Relaxed point defects in SSeZn2 (I-42d)

Each is one defect in a periodic cell, named by the atoms that it adds and removes. Nearby atoms may have rearranged, and its site needn't be the most stable one. Unless it was free, the lattice is the bulk crystal's, which may come from another functional.

One interstitial Zn atom (S12Se12Zn25, charge +2), relaxed in r2SCAN:
49
Lattice="2.7634 -8.2902 -5.5224 2.7634 8.2902 -5.5224 8.2902 -2.7634 5.5224" pbc="T T T"
S 5.523 -2.769 -8.302
Zn 4.225 1.414 -6.992
Zn 6.975 -1.388 -6.825
Zn 4.153 -4.042 -6.739
S 2.789 -8.268 -5.526
Se 5.556 -5.53 -5.499
S 8.29 -2.771 -5.514
S 2.748 -2.741 -5.493
Se 5.506 0.005 -5.509
Zn 9.583 -1.361 -4.166
Zn 7.019 1.385 -4.173
Zn 4.069 -6.888 -4.121
Zn 7 -4.137 -4.119
Zn 12.513 -3.996 -4.136
Zn 4.061 -1.394 -4.111
Zn 4.253 4.142 -4.14
Se 5.528 -8.295 -2.77
S 2.777 -5.509 -2.763
S 8.287 -5.518 -2.751
Se 5.542 -2.754 -2.765
S 8.27 -0.022 -2.794
Se 11.007 -2.746 -2.742
S 2.778 -0.017 -2.737
Se 5.555 2.719 -2.729
Zn 9.673 1.289 -1.554
Zn 6.811 4.348 -1.487
Zn 6.897 -6.812 -1.393
Zn 4.189 -4.236 -1.4
Zn 9.653 -4.248 -1.36
Zn 1.385 -1.295 -1.375
Zn 6.901 -1.286 -1.39
Zn 4.128 1.28 -1.359
Zn 9.56 -9.858 -1.276
Se 8.291 -8.268 -0.007
S 5.527 -5.539 -0.012
Se 2.802 -2.753 -0.034
Se 8.264 -2.769 -0.021
S 5.517 -0.018 -0.008
S 11.042 0.01 0.019
Se 8.286 2.77 -0.025
Zn 9.766 -6.915 1.383
Zn 6.817 -4.176 1.351
Zn 9.757 -1.542 1.378
Zn 4.235 -1.381 1.375
Zn 6.693 1.375 1.383
Zn 9.699 1.378 1.38
Se 8.309 -5.506 2.745
S 5.544 -2.773 2.738
Se 8.285 -0.002 2.789

S in place of one Zn atom (S13Se12Zn23, charge +2), loosely relaxed in r2SCAN:
48
Lattice="2.7634 -8.2902 -5.5224 2.7634 8.2902 -5.5224 8.2902 -2.7634 5.5224" pbc="T T T"
S 5.515 -2.808 -8.26
Zn 4.04 -4.045 -6.94
Zn 6.812 -1.501 -6.861
Zn 4.11 1.483 -6.897
Se 5.538 -5.59 -5.504
S 8.259 -2.767 -5.54
Se 5.528 0.044 -5.54
Se 11.022 -0.009 -5.538
S 8.274 2.77 -5.507
Se 5.512 5.521 -5.496
S 4.1 -6.947 -4.167
Zn 4.068 -1.373 -4.192
Zn 12.492 -4.184 -4.08
Zn 9.547 -1.383 -4.134
Zn 6.987 1.393 -4.117
Zn 4.034 4.111 -4.138
Zn 7.041 -4.081 -4.037
Se 5.561 -8.287 -2.779
S 8.322 -5.523 -2.775
Se 5.506 -2.735 -2.763
Se 11.055 -2.738 -2.777
S 2.784 -0.007 -2.796
S 8.29 0.013 -2.771
Se 11.025 2.772 -2.758
S 2.695 -5.396 -2.71
Se 5.498 2.771 -2.73
S 8.289 5.532 -2.743
Zn 1.472 -1.356 -1.468
Zn 9.651 -9.717 -1.409
Zn 9.68 -4.2 -1.388
Zn 6.94 -1.289 -1.403
Zn 4.223 1.172 -1.436
Zn 9.657 1.285 -1.381
Zn 6.903 4.237 -1.374
Zn 6.962 -6.71 -1.331
Zn 4.179 -4.19 -1.342
S 0.03 -0.084 -0.053
S 11.045 -5.519 -0.014
Se 8.29 -2.759 -0.012
S 5.57 -0.011 0.007
S 11.038 0.005 -0.004
Se 8.308 2.788 -0.011
Zn 9.7 -6.851 1.323
Zn 4.319 -1.449 1.295
Zn 9.767 -1.396 1.35
Zn 6.818 -4.122 1.371
Zn 6.858 1.394 1.37
Se 8.293 -0.029 2.744

S in place of one Zn atom (S13Se12Zn23, charge +1, atomic moments summing to 0.7 μB), loosely relaxed in r2SCAN:
48
Lattice="2.7634 -8.2902 -5.5224 2.7634 8.2902 -5.5224 8.2902 -2.7634 5.5224" pbc="T T T"
S 5.509 -2.794 -8.269
S 5.441 2.863 -8.213
Zn 4.073 -4.044 -6.911
Zn 6.8 -1.477 -6.874
Zn 4.117 1.519 -6.91
S 8.275 -2.728 -5.559
Se 5.68 -5.495 -5.54
S 2.765 -2.769 -5.504
Se 5.505 0.037 -5.531
Se 11.025 0.005 -5.541
S 8.263 2.784 -5.521
Se 5.493 5.56 -5.507
S 4.418 -7.121 -4.364
Zn 4.036 4.133 -4.155
Zn 12.468 -4.177 -4.099
Zn 4.051 -1.364 -4.149
Zn 9.564 -1.366 -4.136
Zn 7.001 1.379 -4.144
Zn 7.075 -4.033 -4.039
S 8.329 -5.497 -2.753
Se 11.044 -2.736 -2.765
S 2.752 -0.005 -2.758
S 8.278 0.004 -2.765
Se 11.007 2.743 -2.79
Se 5.523 2.775 -2.776
S 8.275 5.522 -2.764
Se 5.63 -8.29 -2.745
Se 5.501 -2.742 -2.745
Zn 4.224 1.22 -1.452
Zn 9.626 -9.751 -1.39
Zn 4.104 -4.216 -1.37
Zn 9.712 -4.205 -1.363
Zn 1.355 -1.339 -1.445
Zn 6.923 -1.291 -1.383
Zn 9.65 1.291 -1.375
Zn 6.898 4.235 -1.386
Zn 6.967 -6.693 -1.318
S 10.939 5.391 -0.094
Se 8.289 -2.765 -0.001
S 5.554 0 0.006
S 11.017 0.005 0.013
Se 8.263 2.763 0
Zn 4.299 -1.433 1.314
Zn 9.743 -6.915 1.377
Zn 6.805 -4.136 1.377
Zn 9.756 -1.391 1.375
Zn 6.83 1.379 1.4
Se 8.283 -0.023 2.781

Se in place of one Zn atom (S12Se13Zn23, charge +2), relaxed in r2SCAN:
48
Lattice="2.7634 -8.2902 -5.5224 2.7634 8.2902 -5.5224 8.2902 -2.7634 5.5224" pbc="T T T"
S 5.528 -2.788 -8.279
S 5.452 2.898 -8.204
Zn 4.066 -4.021 -6.947
Zn 6.831 -1.511 -6.858
Zn 4.09 1.448 -6.87
Se 5.603 -5.507 -5.568
S 8.276 -2.761 -5.532
Se 5.535 0.028 -5.534
Se 11.036 -0.018 -5.534
S 8.282 2.766 -5.506
Se 5.5 5.535 -5.501
Zn 4.065 -1.374 -4.174
Se 4.054 -6.909 -4.143
Zn 12.477 -4.203 -4.1
Zn 7.062 -4.085 -4.051
Zn 9.553 -1.38 -4.127
Zn 7.005 1.38 -4.123
Zn 4.036 4.113 -4.142
S 8.323 -5.526 -2.764
Se 5.515 -2.746 -2.765
Se 11.058 -2.75 -2.782
S 2.779 -0.004 -2.786
S 8.288 0.002 -2.763
Se 5.518 2.775 -2.754
Se 11.016 2.758 -2.766
S 8.276 5.52 -2.762
Se 5.598 -8.322 -2.723
Zn 1.446 -1.358 -1.482
Zn 4.232 1.196 -1.452
Zn 9.628 -9.725 -1.44
Zn 9.685 -4.205 -1.387
Zn 6.929 -1.293 -1.391
Zn 9.653 1.278 -1.375
Zn 6.902 4.237 -1.375
Zn 6.972 -6.719 -1.321
Zn 4.198 -4.164 -1.312
S 11.016 5.418 -0.093
S 11.051 -5.518 -0.008
Se 8.294 -2.76 -0.01
S 5.558 -0.004 0.003
S 11.034 -0.002 0.002
Se 8.289 2.772 -0.015
Zn 9.696 -6.847 1.314
Zn 4.31 -1.438 1.296
Zn 6.82 -4.122 1.367
Zn 9.755 -1.392 1.367
Zn 6.843 1.39 1.376
Se 8.292 -0.014 2.755

Se in place of one Zn atom (S12Se13Zn23, charge +1, atomic moments summing to 0.7 μB), relaxed in r2SCAN:
48
Lattice="2.7634 -8.2902 -5.5224 2.7634 8.2902 -5.5224 8.2902 -2.7634 5.5224" pbc="T T T"
S 5.526 -2.763 -8.283
Se 8.417 -0.086 -8.207
S 5.415 2.952 -8.164
Zn 4.143 -4.052 -6.895
Zn 6.883 -1.521 -6.862
Zn 4.085 1.505 -6.855
Se 5.591 -5.509 -5.565
Se 5.545 0.036 -5.563
S 8.299 -2.773 -5.512
S 2.777 -2.74 -5.54
Se 5.512 5.555 -5.502
Zn 4.092 -1.365 -4.18
Zn 12.471 -4.207 -4.131
Zn 7.015 -4.149 -4.126
Zn 9.576 -1.376 -4.141
Zn 7.003 1.385 -4.15
Zn 4.038 4.142 -4.132
Se 3.759 -7.196 -3.856
S 8.32 -5.519 -2.763
Se 5.539 -2.745 -2.78
Se 11.075 -2.733 -2.779
S 2.795 0.002 -2.801
S 8.306 0.018 -2.785
Se 5.532 2.78 -2.779
Zn 1.458 -1.341 -1.489
Zn 9.657 -9.729 -1.445
Zn 9.696 -4.204 -1.398
Zn 6.938 -1.279 -1.421
Zn 4.177 1.278 -1.421
Zn 9.662 1.3 -1.387
Zn 6.901 4.24 -1.387
Zn 6.975 -6.736 -1.335
Zn 4.197 -4.144 -1.329
S 10.984 5.375 -0.135
Se 8.307 -8.3 -0.013
S 5.528 -5.513 -0.002
Se 8.298 -2.751 -0.026
S 5.554 -0.001 -0.033
S 11.012 0.023 0.027
Se 8.264 2.75 -0.018
Zn 9.727 -6.837 1.312
Zn 4.32 -1.418 1.296
Zn 6.826 -4.116 1.357
Zn 9.746 -1.391 1.378
Zn 6.815 1.37 1.379
Se 8.264 -5.515 2.737
S 5.526 -2.767 2.751
Se 8.3 0.009 2.761

Zn in place of one S atom (S11Se12Zn25, charge +2), relaxed in r2SCAN:
48
Lattice="2.7634 -8.2902 -5.5224 2.7634 8.2902 -5.5224 8.2902 -2.7634 5.5224" pbc="T T T"
S 5.497 2.813 -8.254
S 5.54 -2.804 -8.245
Se 8.303 -0.038 -8.249
Zn 4.122 -4.064 -6.855
Zn 6.89 -1.476 -6.866
Zn 4.162 1.47 -6.878
Se 5.547 -5.541 -5.546
S 8.279 -2.772 -5.515
S 2.765 -2.746 -5.524
Se 5.549 0.021 -5.527
Se 11.055 -0.004 -5.493
S 2.765 2.746 -5.521
S 8.284 2.751 -5.52
Se 5.491 5.539 -5.502
Zn 4.104 -1.382 -4.176
Zn 7.006 -4.136 -4.12
Zn 9.539 -1.391 -4.141
Zn 7.008 1.384 -4.125
Zn 4.028 4.103 -4.134
Zn 4.311 -6.65 -3.85
Zn 12.265 -4.407 -3.87
S 8.295 -5.539 -2.764
Se 5.514 -2.766 -2.759
S 2.799 0.02 -2.798
S 8.294 -0.002 -2.765
Se 10.995 2.744 -2.792
Se 5.523 2.77 -2.764
S 8.253 5.508 -2.811
Se 11.035 -2.732 -2.741
Zn 9.417 -9.514 -1.661
Zn 1.607 -1.533 -1.677
Zn 6.915 -6.798 -1.366
Zn 9.642 -4.24 -1.367
Zn 6.909 -1.291 -1.407
Zn 9.681 1.238 -1.376
Zn 4.196 1.27 -1.391
Zn 6.862 4.26 -1.395
Zn 4.169 -4.214 -1.347
Se 8.288 2.771 -0.054
Zn 11.043 -11.033 -0.003
Se 8.277 -2.754 -0.022
S 5.545 -0.008 -0.005
Zn 9.776 -6.881 1.348
Zn 6.815 -4.128 1.325
Zn 9.756 -1.414 1.333
Zn 4.23 -1.35 1.331
Zn 6.806 1.398 1.359
Se 8.322 0.01 2.732

Zn in place of one S atom (S11Se12Zn25, charge +4), loosely relaxed in r2SCAN:
48
Lattice="2.7634 -8.2902 -5.5224 2.7634 8.2902 -5.5224 8.2902 -2.7634 5.5224" pbc="T T T"
Se 8.336 -0.078 -8.257
S 5.502 2.778 -8.281
S 5.576 -2.84 -8.243
Zn 4.155 -4.097 -6.868
Zn 6.893 -1.497 -6.885
Zn 4.189 1.44 -6.65
Se 5.57 -5.56 -5.578
S 8.277 -2.808 -5.556
S 2.82 -2.727 -5.57
Se 5.617 -0.024 -5.494
Se 5.468 5.521 -5.486
Zn 7.006 -4.158 -4.17
Zn 4.11 -1.364 -4.161
Zn 9.39 -1.419 -4.163
Zn 7.028 1.39 -4.109
Zn 4.044 4.052 -4.117
Zn 12.3 -1.216 -3.947
Zn 4.489 -6.583 -3.788
Zn 12.207 -4.616 -3.823
S 8.241 5.467 -2.853
S 8.331 -5.566 -2.835
Se 5.53 -2.792 -2.796
S 2.819 0.021 -2.813
S 8.314 0.003 -2.761
Se 5.541 2.742 -2.77
Se 11.008 2.749 -2.784
Se 11.055 -2.787 -2.737
Zn 9.373 -9.466 -1.889
Zn 1.728 -1.613 -1.762
Zn 6.821 -6.683 -1.521
Zn 6.91 -1.302 -1.446
Zn 4.217 1.247 -1.402
Zn 9.704 1.23 -1.373
Zn 6.869 4.239 -1.419
Zn 9.499 -4.398 -1.257
Zn 4.312 -4.058 -1.184
Se 8.293 2.756 -0.099
Se 8.302 -8.319 -0.05
S 5.562 -5.556 0.006
Se 8.287 -2.758 -0.045
S 5.554 -0.047 -0.043
S 11.038 -0.017 0.022
Zn 9.781 -6.71 1.315
Zn 6.857 -4.126 1.326
Zn 4.251 -1.381 1.282
Zn 9.765 -1.449 1.333
Zn 6.847 1.339 1.277
Se 8.362 0.016 2.697

Zn in place of one S atom (S11Se12Zn25, charge -2), relaxed in r2SCAN:
48
Lattice="2.7634 -8.2902 -5.5224 2.7634 8.2902 -5.5224 8.2902 -2.7634 5.5224" pbc="T T T"
Zn 5.543 -0.018 -10.721
S 5.466 -2.812 -8.225
Se 8.41 -0.012 -8.135
Zn 6.912 -1.515 -6.943
Zn 4.162 1.489 -6.925
Zn 4.16 -4.121 -6.841
Se 5.552 -0.012 -5.56
S 8.267 2.718 -5.571
S 2.771 -2.807 -5.47
S 8.34 -2.731 -5.499
Se 5.652 -5.463 -5.449
Zn 4.103 -1.396 -4.174
Zn 6.976 1.388 -4.156
Zn 4.027 4.26 -4.19
Zn 4.213 -6.942 -4.08
Zn 7.093 -4.104 -4.088
Zn 12.351 -4.123 -4.123
Zn 9.685 -1.359 -4.147
S 2.851 0.092 -2.912
S 8.17 5.464 -2.905
S 8.3 0.015 -2.796
Se 5.497 2.813 -2.822
S 8.298 -5.552 -2.68
S 2.845 -5.503 -2.672
Se 5.536 -2.752 -2.732
Se 10.936 -2.765 -2.601
Zn 1.031 -0.762 -1.719
Zn 6.911 -1.256 -1.39
Zn 4.129 1.347 -1.4
Zn 9.653 1.354 -1.404
Zn 6.902 4.235 -1.381
Zn 9.632 -4.258 -1.263
Zn 4.062 -4.121 -1.292
Zn 7.06 -6.937 -1.23
Se 2.554 -2.555 -0.126
S 11.06 0.06 -0.051
Se 8.534 -8.505 -0.044
Se 8.226 -2.741 0.045
S 5.461 -0.018 -0.03
Se 8.161 2.683 0
Zn 4.099 -1.381 1.315
Zn 9.766 -1.282 1.32
Zn 9.793 -7.028 1.408
Zn 6.745 -4.226 1.35
Zn 6.738 1.331 1.396
Se 8.285 -5.564 2.669
Se 8.273 0.014 2.749
Zn 7.23 -2.02 3.84

Zn in place of one S atom (S11Se12Zn25, charge -4), loosely relaxed in r2SCAN:
48
Lattice="2.7634 -8.2902 -5.5224 2.7634 8.2902 -5.5224 8.2902 -2.7634 5.5224" pbc="T T T"
S 5.626 -2.945 -8.103
Zn 4.13 1.54 -6.958
Zn 6.984 -1.486 -6.913
Zn 4.126 -4.154 -6.805
Se 5.555 0.004 -5.572
S 2.762 -2.776 -5.484
S 8.38 -2.723 -5.488
S 8.229 2.78 -5.516
Se 5.586 -5.543 -5.43
Zn 12.775 -2.239 -4.766
Zn 4.034 -7.327 -4.446
Zn 7.045 -4.1 -4.161
Zn 4.048 -1.32 -4.159
Zn 4.151 4.161 -4.177
Zn 9.711 -1.315 -4.129
Zn 6.986 1.366 -4.146
Se 5.534 -2.73 -2.774
S 2.783 0.023 -2.819
S 8.29 0.005 -2.766
Se 5.579 -8.274 -2.704
S 2.796 -5.465 -2.711
S 8.276 -5.487 -2.727
Se 10.997 -2.762 -2.667
Se 5.57 2.768 -2.75
Zn 6.893 -1.267 -1.38
Zn 4.08 1.317 -1.437
Zn 9.654 1.374 -1.407
Zn 6.997 4.272 -1.363
Zn 6.886 -6.763 -1.332
Zn 4.084 -4.169 -1.343
Zn 9.65 -4.197 -1.301
Zn 0.667 -0.609 -0.797
Se 2.691 -2.707 -0.102
Se 8.296 -8.177 -0.046
S 5.451 -0.006 -0.028
S 11.042 0.044 0.001
Se 8.223 2.727 0.037
Se 8.229 -2.727 0.054
Zn 10.499 3.743 0.979
Zn 4.104 -1.415 1.313
Zn 6.73 1.395 1.348
Zn 6.781 -4.212 1.41
Zn 9.792 -1.336 1.418
Zn 9.698 -6.902 1.476
S 5.435 -2.766 2.622
Se 8.25 0.072 2.712
Se 8.284 -5.453 2.801
Zn 7.193 -1.841 3.946

Zn in place of one S atom (S11Se12Zn25, charge +1, atomic moments summing to 0.5 μB), relaxed in r2SCAN:
48
Lattice="2.7634 -8.2902 -5.5224 2.7634 8.2902 -5.5224 8.2902 -2.7634 5.5224" pbc="T T T"
S 5.555 -2.807 -8.207
Se 8.358 -0.043 -8.186
S 5.514 2.838 -8.199
Zn 4.169 1.499 -6.862
Zn 4.14 -4.106 -6.846
Zn 6.933 -1.491 -6.848
Zn 2.785 -8.2 -5.518
Se 5.468 -5.613 -5.469
S 2.77 -2.767 -5.527
S 8.284 -2.808 -5.48
Se 5.551 0.01 -5.528
S 8.274 2.749 -5.547
S 2.768 2.786 -5.522
Zn 4.094 -1.389 -4.177
Zn 9.574 -1.383 -4.163
Zn 6.959 -4.182 -4.122
Zn 7.003 1.388 -4.13
Zn 4.049 4.155 -4.146
Zn 4.094 -6.896 -3.851
Zn 12.383 -4.284 -3.853
Se 10.995 2.697 -2.872
S 8.296 -5.536 -2.756
Se 5.524 -2.75 -2.753
S 2.789 0.021 -2.822
S 8.31 0.007 -2.774
Se 5.518 2.779 -2.761
Se 11.029 -2.713 -2.7
Zn 1.389 -1.376 -1.677
Zn 9.647 -4.245 -1.36
Zn 6.919 -1.271 -1.402
Zn 4.133 1.303 -1.386
Zn 9.677 1.284 -1.38
Zn 6.888 4.261 -1.39
Zn 6.967 -6.828 -1.332
Zn 4.142 -4.159 -1.331
Se 8.382 -8.393 -0.033
Se 2.656 -2.66 -0.033
Se 8.29 -2.741 -0.014
S 5.541 0.031 -0.025
Se 8.347 2.834 -0.016
Zn 9.797 -6.953 1.333
Zn 6.805 -4.147 1.306
Zn 9.769 -1.367 1.343
Zn 4.197 -1.324 1.305
Zn 6.82 1.425 1.35
S 5.44 -2.804 2.628
Se 8.309 0.033 2.71
Zn 6.829 -1.475 3.847

Zn in place of one S atom (S11Se12Zn25, charge +3, atomic moments summing to 0.5 μB), loosely relaxed in r2SCAN:
48
Lattice="2.7634 -8.2902 -5.5224 2.7634 8.2902 -5.5224 8.2902 -2.7634 5.5224" pbc="T T T"
Se 8.332 -0.061 -8.261
S 5.477 2.782 -8.269
S 5.55 -2.795 -8.231
Zn 4.141 -4.077 -6.869
Zn 6.906 -1.479 -6.872
Zn 4.159 1.49 -6.749
Se 5.547 -5.56 -5.561
S 2.783 -2.751 -5.535
S 8.271 -2.793 -5.522
Se 5.577 0.01 -5.518
Se 11.072 -0.032 -5.486
S 8.307 2.729 -5.519
Se 5.488 5.51 -5.5
Zn 12.729 -1.651 -4.363
Zn 4.105 -1.369 -4.174
Zn 6.987 -4.161 -4.145
Zn 9.444 -1.397 -4.14
Zn 7.005 1.393 -4.108
Zn 4.023 4.103 -4.108
Zn 4.33 -6.719 -3.908
Zn 12.295 -4.431 -3.882
S 8.316 -5.554 -2.8
Se 5.513 -2.782 -2.781
S 2.813 0.023 -2.805
S 8.292 0.009 -2.75
Se 5.527 2.774 -2.762
Se 10.993 2.767 -2.771
S 8.258 5.487 -2.827
Se 11.042 -2.702 -2.73
Zn 9.426 -9.522 -1.74
Zn 1.696 -1.587 -1.729
Zn 6.869 -6.744 -1.454
Zn 6.897 -1.305 -1.427
Zn 4.208 1.264 -1.397
Zn 9.678 1.254 -1.362
Zn 6.87 4.256 -1.4
Zn 9.579 -4.33 -1.313
Zn 4.226 -4.174 -1.293
Se 8.296 2.791 -0.053
Se 8.293 -2.753 -0.039
S 5.553 -0.025 -0.022
S 11.032 0.006 0.03
Zn 6.832 -4.126 1.314
Zn 4.249 -1.38 1.299
Zn 9.757 -1.425 1.347
Zn 6.835 1.371 1.319
Zn 9.759 -6.791 1.371
Se 8.333 0.013 2.724

Zn in place of one S atom (S11Se12Zn25, charge -1, atomic moments summing to 0.6 μB), relaxed in r2SCAN:
48
Lattice="2.7634 -8.2902 -5.5224 2.7634 8.2902 -5.5224 8.2902 -2.7634 5.5224" pbc="T T T"
Zn 5.532 0.008 -10.791
S 5.541 -2.856 -8.15
S 5.545 2.836 -8.165
Se 8.375 -0.034 -8.138
Zn 6.932 -1.509 -6.854
Zn 4.147 1.483 -6.898
Zn 4.152 -4.144 -6.811
S 8.257 2.722 -5.588
S 2.783 2.831 -5.563
S 2.756 -2.803 -5.494
S 8.326 -2.781 -5.469
Se 5.534 -0.004 -5.528
Se 5.553 -5.568 -5.423
Zn 4.07 -1.404 -4.164
Zn 9.679 -1.382 -4.156
Zn 4.064 4.25 -4.19
Zn 7.025 -4.157 -4.1
Zn 6.988 1.389 -4.146
Zn 4.086 -6.927 -3.897
Zn 12.524 -4.178 -3.926
S 2.797 0.059 -2.875
S 8.323 0.011 -2.799
Se 5.51 2.808 -2.796
S 8.296 -5.558 -2.709
Se 5.523 -2.752 -2.732
Se 10.982 -2.776 -2.63
Zn 0.942 -0.9 -1.801
Zn 6.919 -1.247 -1.406
Zn 4.121 1.331 -1.402
Zn 9.66 1.344 -1.4
Zn 6.918 4.246 -1.379
Zn 7.047 -6.935 -1.269
Zn 9.619 -4.256 -1.293
Zn 4.057 -4.089 -1.276
Se 8.519 -8.534 -0.082
Se 2.536 -2.517 -0.123
Se 8.243 -2.73 0.022
S 5.501 0.015 -0.031
Se 8.297 2.796 0.016
Zn 9.777 -7.033 1.344
Zn 6.739 -4.197 1.307
Zn 4.12 -1.351 1.301
Zn 9.79 -1.296 1.305
Zn 6.794 1.413 1.337
Se 8.242 -5.602 2.602
S 5.424 -2.8 2.611
Se 8.306 0.059 2.687
Zn 7.261 -1.892 3.741

Zn in place of one S atom (S11Se12Zn25, charge -3, atomic moments summing to 0.5 μB), loosely relaxed in r2SCAN:
48
Lattice="2.7634 -8.2902 -5.5224 2.7634 8.2902 -5.5224 8.2902 -2.7634 5.5224" pbc="T T T"
Se 8.341 0.044 -8.17
S 5.615 -2.947 -8.097
Zn 4.126 1.514 -6.965
Zn 6.949 -1.471 -6.884
Zn 4.11 -4.132 -6.786
S 2.76 -2.742 -5.487
S 8.368 -2.733 -5.498
Se 5.516 0.007 -5.545
S 8.236 2.776 -5.523
Se 5.563 -5.532 -5.414
Zn 13.281 -2.345 -4.963
Zn 7.043 -4.095 -4.15
Zn 9.741 -1.359 -4.155
Zn 4.134 4.143 -4.16
Zn 4.01 -1.305 -4.101
Zn 6.986 1.363 -4.147
Zn 4.023 -6.884 -3.995
Se 11.132 -2.799 -2.795
Se 5.525 -2.724 -2.759
S 8.296 -0.041 -2.809
Se 10.965 2.735 -2.812
S 8.288 -5.476 -2.726
S 2.702 0.01 -2.75
Se 5.546 2.743 -2.746
S 2.794 -5.349 -2.596
Zn 9.718 -4.151 -1.388
Zn 6.899 -1.262 -1.38
Zn 4.058 1.295 -1.409
Zn 9.599 1.302 -1.407
Zn 6.965 4.271 -1.397
Zn 6.955 -6.782 -1.292
Zn 4.111 -4.059 -1.24
Se 8.381 -8.263 -0.061
Se 8.267 -2.727 0.015
Se 2.619 -2.627 -0.047
S 5.458 -0.004 -0.021
S 11.042 0.031 -0.015
Se 8.194 2.71 -0.007
Zn 10.331 3.674 1.052
Zn 4.089 -1.359 1.334
Zn 9.762 -6.922 1.409
Zn 6.763 -4.157 1.359
Zn 9.793 -1.338 1.411
Zn 6.721 1.4 1.357
S 5.424 -2.746 2.613
Se 8.271 0.093 2.698
Zn 7.189 -1.779 3.889
Zn 8.72 -3.789 4.444

Zn in place of one Se atom (S12Se11Zn25, charge +2), relaxed in r2SCAN:
48
Lattice="2.7634 -8.2902 -5.5224 2.7634 8.2902 -5.5224 8.2902 -2.7634 5.5224" pbc="T T T"
S 5.521 -2.781 -8.298
Se 8.275 0.026 -8.267
Zn 7.13 -1.703 -7.115
Zn 3.931 1.69 -7.132
Zn 4.157 -4.103 -6.92
Se 5.524 -5.54 -5.522
S 8.282 -2.782 -5.486
Zn 5.523 -0.007 -5.529
S 2.761 2.753 -5.509
Zn 4.038 -6.933 -4.179
Zn 12.542 -4.136 -4.172
Zn 9.621 -1.377 -4.171
Zn 4.078 4.154 -4.188
Zn 6.979 -4.191 -4.136
Zn 3.816 -1.619 -3.925
Zn 7.239 1.622 -3.904
S 2.792 -5.526 -2.774
Se 11.057 -2.796 -2.75
Se 5.549 -2.743 -2.763
S 2.766 0.017 -2.764
S 8.313 -0.03 -2.764
Se 5.49 2.756 -2.754
S 8.272 5.51 -2.76
S 8.283 -5.527 -2.749
Zn 9.665 -9.771 -1.413
Zn 6.93 -6.818 -1.361
Zn 4.13 -4.209 -1.372
Zn 9.637 -4.238 -1.364
Zn 1.363 -1.281 -1.376
Zn 9.676 1.318 -1.373
Zn 6.929 4.223 -1.362
Zn 6.9 -1.261 -1.349
Zn 4.149 1.266 -1.339
Se 8.305 -8.295 -0.014
S 11.055 -5.553 -0.032
S 5.53 -5.507 -0.016
Se 8.286 -2.753 -0.012
Se 2.768 -2.739 -0.009
S 5.525 -0.002 0.025
Se 8.289 2.754 0.015
Zn 9.739 -6.914 1.37
Zn 6.839 -4.115 1.39
Zn 4.245 -1.388 1.388
Zn 9.733 -1.393 1.377
Zn 6.809 1.38 1.405
Se 8.292 -5.523 2.759
Se 8.286 -0.007 2.753
S 8.274 -2.763 5.505

Zn in place of one Se atom (S12Se11Zn25, charge +4), loosely relaxed in r2SCAN:
48
Lattice="2.7634 -8.2902 -5.5224 2.7634 8.2902 -5.5224 8.2902 -2.7634 5.5224" pbc="T T T"
S 5.537 -2.766 -8.244
Zn 7.314 -1.775 -7.183
Zn 3.894 1.861 -7.182
Zn 3.962 -1.63 -7.104
Zn 4.197 -4.368 -6.857
S 2.812 -8.224 -5.549
S 8.323 -2.797 -5.459
S 2.785 -2.741 -5.528
S 2.755 2.773 -5.486
Se 5.593 -5.585 -5.431
Zn 12.587 -4.111 -4.367
Zn 9.432 -1.153 -4.333
Zn 4.26 4.028 -4.313
Zn 4.055 -6.923 -4.11
Zn 6.995 -4.158 -4.1
Zn 7.318 1.73 -3.794
Zn 3.764 -1.667 -3.735
Se 11.085 -2.733 -2.768
S 8.289 5.53 -2.752
Se 5.538 -8.237 -2.706
S 2.844 -5.47 -2.737
S 8.289 -5.528 -2.748
Se 5.585 -2.726 -2.741
S 8.325 0.012 -2.714
S 2.768 0.058 -2.735
Se 5.504 2.78 -2.697
Zn 9.689 -9.784 -1.427
Zn 1.385 -1.26 -1.369
Zn 6.974 4.251 -1.356
Zn 6.944 -6.789 -1.332
Zn 4.192 -4.157 -1.316
Zn 9.449 -4.176 -1.348
Zn 6.886 -1.224 -1.332
Zn 4.175 1.252 -1.319
Zn 9.7 1.356 -1.343
Se 8.351 -8.28 -0.022
S 5.55 -5.499 0.012
Se 2.798 -2.682 0.015
Se 8.266 -2.689 0.03
S 5.545 0.022 0.048
Se 8.288 2.76 0.027
Zn 6.834 -4.095 1.387
Zn 9.75 -1.386 1.397
Zn 4.277 -1.335 1.426
Zn 6.817 1.394 1.414
Zn 9.664 -6.986 1.499
Se 8.279 -0.008 2.743
Se 8.301 -5.484 2.776

Zn in place of one Se atom (S12Se11Zn25, charge -2), relaxed in r2SCAN:
48
Lattice="2.7634 -8.2902 -5.5224 2.7634 8.2902 -5.5224 8.2902 -2.7634 5.5224" pbc="T T T"
S 5.564 -2.809 -8.28
Se 8.318 -0.066 -8.275
S 5.519 2.698 -8.182
Zn 4.143 -4.039 -6.894
Zn 7.041 -1.688 -6.778
Zn 4.133 1.124 -6.005
Se 5.511 -5.534 -5.507
S 13.791 -2.761 -5.473
Se 11.002 -0.036 -5.488
S 8.51 -2.937 -5.441
Zn 5.852 -0.357 -5.4
Zn 6.701 1.683 -4.679
Zn 3.71 -1.059 -4.619
Zn 4.044 -6.903 -4.05
Zn 6.957 -4.081 -4.142
Zn 4.08 4.164 -4.137
Zn 12.527 -4.135 -4.044
Zn 9.591 -1.421 -4.017
Se 5.447 -2.558 -2.977
S 8.242 0.071 -2.867
S 8.253 -5.527 -2.799
Se 11.051 2.762 -2.758
S 2.667 0.021 -2.711
Se 5.554 2.805 -2.742
Se 11.159 -2.716 -2.618
Zn 4.211 -4.137 -1.586
Zn 9.671 -4.246 -1.457
Zn 6.91 -1.251 -1.515
Zn 9.636 1.224 -1.457
Zn 6.904 -6.842 -1.394
Zn 4.138 1.312 -1.416
Zn 7.032 4.148 -1.375
Zn 9.637 -9.767 -1.339
Zn 1.348 -1.296 -1.331
S 5.638 -5.343 -0.132
Se 8.32 -2.7 -0.071
S 10.897 -5.655 -0.033
Se 2.807 -2.773 -0.04
S 5.542 0.002 -0.043
Se 8.379 2.712 0.037
S 10.988 0.073 0.073
Zn 6.903 -4.093 1.34
Zn 4.253 -1.367 1.349
Zn 9.715 -1.332 1.417
Zn 6.797 1.396 1.355
Zn 9.761 -7.037 1.467
S 5.563 -2.775 2.738
Se 8.221 0.013 2.792
